Relaxed structures: Fm-3m Li2Te(111) on F-43m InP(110)

5 cells of Li2Te(111) on 4 of InP(110), with [1-21] along [1-10]; the film is strained by +4.8% and +2.7% in the plane and −1.6% along its normal. The learned potential PET-MAD placed the film on the substrate, for up to three pairs of terminations. DFT then relaxed up to 6 Å on each side of the interface, with the rest of the substrate held and the rest of the film rigid, and the same atoms of each slab alone.

The interface (44 In, 50 Li, 44 P and 25 Te atoms), relaxed in r2SCAN+rVV10:
163
Lattice="-8.3241 0 0 -4.162 -11.772 0 0 0 53.76" pbc="T T F"
P -10.407 -7.537 7.223
P -6.245 -7.537 7.223
P -6.245 -1.651 7.223
P -2.083 -1.651 7.223
In -8.327 -6.304 7.884
In -4.165 -6.304 7.884
In -8.327 -0.418 7.884
In -4.165 -0.418 7.884
In -10.403 -8.842 9.444
In -6.241 -8.842 9.444
In -6.24 -2.956 9.444
In -2.079 -2.956 9.444
P -8.322 -10.306 9.544
P -4.16 -10.306 9.544
P -8.322 -4.42 9.544
P -4.16 -4.42 9.544
P -10.404 -7.389 11.577
P -6.242 -7.389 11.577
In -8.322 -5.907 11.637
In -4.16 -5.907 11.637
P -6.242 -1.503 11.577
P -2.08 -1.503 11.577
In -8.322 -0.021 11.637
In -4.16 -0.021 11.637
P -8.324 -10.3 13.683
P -4.162 -10.3 13.683
In -10.405 -8.829 13.683
In -6.243 -8.829 13.683
P -8.324 -4.415 13.683
P -4.162 -4.415 13.683
In -6.243 -2.943 13.683
In -2.081 -2.943 13.683
P -10.405 -7.358 15.765
P -6.243 -7.358 15.765
In -8.324 -5.886 15.765
In -4.162 -5.886 15.765
P -6.243 -1.472 15.765
P -2.081 -1.472 15.765
In -4.162 0 15.765
In 0 0 15.765
P -8.324 -10.3 17.846
P -4.162 -10.3 17.846
In -10.405 -8.829 17.846
In -6.243 -8.829 17.846
P -8.324 -4.415 17.846
P -4.162 -4.415 17.846
In -6.243 -2.943 17.846
In -2.081 -2.943 17.846
P -10.405 -7.358 19.927
P -6.243 -7.358 19.927
In -8.324 -5.886 19.927
In -4.162 -5.886 19.927
P -6.243 -1.472 19.927
P -2.081 -1.472 19.927
In -4.162 0 19.927
In 0 0 19.927
P -8.324 -10.3 22.008
P -4.162 -10.3 22.008
In -10.405 -8.829 22.008
In -6.243 -8.829 22.008
P -8.324 -4.415 22.008
P -4.162 -4.415 22.008
In -6.243 -2.943 22.008
In -2.081 -2.943 22.008
In -4.163 -5.919 24.037
In -4.171 -11.751 24.115
P -10.4 -7.372 24.087
P -6.258 -7.356 24.08
In -8.334 -5.865 24.113
P -6.249 -1.456 24.081
P -2.077 -1.468 24.071
In -4.156 -0.002 24.088
P -4.174 -4.401 26.088
P -8.304 -10.282 26.171
P -4.19 -10.316 26.25
In -10.413 -8.874 26.157
In -6.243 -8.79 26.186
P -8.326 -4.373 26.203
In -6.234 -2.909 26.177
In -2.107 -2.913 26.167
In -4.148 -6.231 27.782
In -8.347 -6.068 28.104
In -8.341 -0.367 28.087
In -4.194 -0.121 28.126
P -10.405 -7.495 28.265
P -6.211 -1.633 28.346
P -2.167 -1.622 28.318
P -6.245 -7.47 28.387
Li -5.83 -9.452 30.072
Li -1.723 -2.931 30.382
Li -10.063 -7.934 30.605
Li -5.721 -5.528 30.64
Li -5.834 -0.949 30.692
Te -8.485 -10.285 30.924
Te -8.529 -5.368 31.096
Te -0.215 -0.54 31.298
Te -4.359 -3.2 31.388
Te -4.322 -7.741 31.608
Li -7.139 -3.073 32.126
Li -2.944 -0.729 32.111
Li -11.39 -10.12 32.228
Li -7.088 -7.783 32.17
Li -2.973 -5.408 32.245
Li -8.502 -10.209 33.988
Li -8.512 -5.426 34.091
Li -4.345 -3.111 34.106
Li -8.516 -0.686 34.095
Li -4.332 -7.791 34.268
Te -7.17 -7.809 34.942
Te -7.145 -3.086 34.947
Te -2.958 -0.72 34.948
Te -11.233 -10.162 34.998
Te -2.915 -5.433 35.026
Li -5.724 -10.15 35.871
Li -9.886 -7.796 35.871
Li -5.724 -5.441 35.871
Li -1.562 -3.087 35.871
Li -5.724 -0.732 35.871
Li -11.277 -10.149 37.767
Li -7.115 -7.795 37.767
Li -2.953 -5.44 37.767
Li -7.115 -3.086 37.767
Li -2.953 -0.732 37.767
Te -5.725 -10.15 38.662
Te -9.887 -7.795 38.662
Te -5.725 -5.441 38.662
Te -1.563 -3.087 38.662
Te -5.725 -0.732 38.662
Li -8.499 -10.15 39.556
Li -4.337 -7.796 39.556
Li -8.499 -5.441 39.556
Li -4.337 -3.087 39.556
Li -8.499 -0.732 39.556
Li -5.728 -10.149 41.453
Li -9.89 -7.795 41.453
Li -5.728 -5.44 41.453
Li -1.566 -3.086 41.453
Li -5.728 -0.732 41.453
Te -8.499 -10.15 42.347
Te -4.337 -7.795 42.347
Te -8.499 -5.441 42.347
Te -4.337 -3.087 42.347
Te -8.499 -0.732 42.347
Li -11.274 -10.152 43.24
Li -7.112 -7.798 43.24
Li -2.95 -5.443 43.24
Li -7.112 -3.089 43.24
Li -2.95 -0.735 43.24
Li -8.488 -10.146 45.118
Li -4.326 -7.791 45.118
Li -8.488 -5.437 45.118
Li -4.326 -3.082 45.118
Li -8.488 -0.728 45.118
Te -11.268 -10.151 46.03
Te -7.106 -7.797 46.03
Te -2.944 -5.442 46.03
Te -7.106 -3.088 46.03
Te -2.944 -0.734 46.03
Li -5.712 -10.149 46.602
Li -9.874 -7.795 46.602
Li -5.712 -5.44 46.602
Li -1.55 -3.086 46.602
Li -5.712 -0.731 46.602

The strained slab of Fm-3m Li2Te(111) alone (50 Li and 25 Te atoms), relaxed in r2SCAN+rVV10:
75
Lattice="-8.3241 0 0 -4.162 -11.772 0 0 0 30.24" pbc="T T F"
Li -5.737 -10.148 7.153
Li -9.901 -7.793 7.159
Li -5.739 -5.44 7.157
Li -1.576 -3.085 7.156
Li -5.738 -0.73 7.156
Te -8.506 -10.149 7.716
Te -4.345 -7.795 7.717
Te -8.507 -5.44 7.717
Te -4.345 -3.086 7.717
Te -8.507 -0.731 7.716
Li -11.288 -10.151 8.664
Li -7.123 -7.798 8.665
Li -2.962 -5.438 8.664
Li -7.123 -3.086 8.663
Li -2.962 -0.73 8.665
Li -8.514 -10.15 10.526
Li -4.349 -7.794 10.526
Li -8.51 -5.442 10.527
Li -4.351 -3.087 10.526
Li -8.513 -0.734 10.527
Te -11.281 -10.151 11.43
Te -7.12 -7.796 11.43
Te -2.958 -5.442 11.43
Te -7.12 -3.087 11.43
Te -2.957 -0.733 11.43
Li -5.728 -10.151 12.311
Li -9.89 -7.797 12.311
Li -5.728 -5.442 12.311
Li -1.566 -3.088 12.311
Li -5.728 -0.734 12.311
Li -11.281 -10.15 14.207
Li -7.119 -7.796 14.207
Li -2.957 -5.441 14.207
Li -7.119 -3.087 14.207
Li -2.957 -0.733 14.207
Te -5.728 -10.151 15.102
Te -9.89 -7.796 15.102
Te -5.729 -5.442 15.102
Te -1.566 -3.088 15.102
Te -5.729 -0.733 15.102
Li -8.502 -10.151 15.996
Li -4.34 -7.797 15.996
Li -8.502 -5.442 15.996
Li -4.34 -3.088 15.996
Li -8.502 -0.734 15.996
Li -5.731 -10.15 17.892
Li -9.893 -7.796 17.892
Li -5.731 -5.441 17.892
Li -1.569 -3.087 17.892
Li -5.731 -0.733 17.892
Te -8.503 -10.151 18.787
Te -4.341 -7.796 18.787
Te -8.503 -5.442 18.787
Te -4.341 -3.088 18.787
Te -8.503 -0.733 18.787
Li -11.278 -10.153 19.68
Li -7.116 -7.799 19.68
Li -2.954 -5.444 19.68
Li -7.116 -3.09 19.68
Li -2.954 -0.736 19.68
Li -8.492 -10.147 21.558
Li -4.329 -7.792 21.558
Li -8.492 -5.438 21.558
Li -4.329 -3.084 21.558
Li -8.492 -0.729 21.558
Te -11.272 -10.152 22.47
Te -7.11 -7.798 22.47
Te -2.948 -5.444 22.47
Te -7.11 -3.089 22.47
Te -2.948 -0.735 22.47
Li -5.716 -10.15 23.042
Li -9.878 -7.796 23.042
Li -5.716 -5.441 23.042
Li -1.554 -3.087 23.042
Li -5.716 -0.733 23.042
